Relaxed surfaces of Mn3Al2Ga2 (Cmmm)

Miller indices refer to the conventional cell with roughly a = 2.8 Å, b = 26.0 Å, c = 2.8 Å. A slab's termination, or an adsorbate's site, needn't be the most stable one. Unless it was free, the lattice is the bulk crystal's, which may come from another functional.

A (010) slab (2 Al, 2 Ga and 3 Mn atoms, net moment 3.6 μB), relaxed in r2SCAN:
7
Lattice="2.7641 0 0 0 2.7929 0 0 0 25.0347" pbc="T T F"
Ga 0 1.396 7.167
Mn 1.382 0 8.94
Al 0 1.396 10.74
Mn 1.382 0 12.517
Al 0 1.396 14.295
Mn 1.382 0 16.095
Ga 0 1.396 17.868
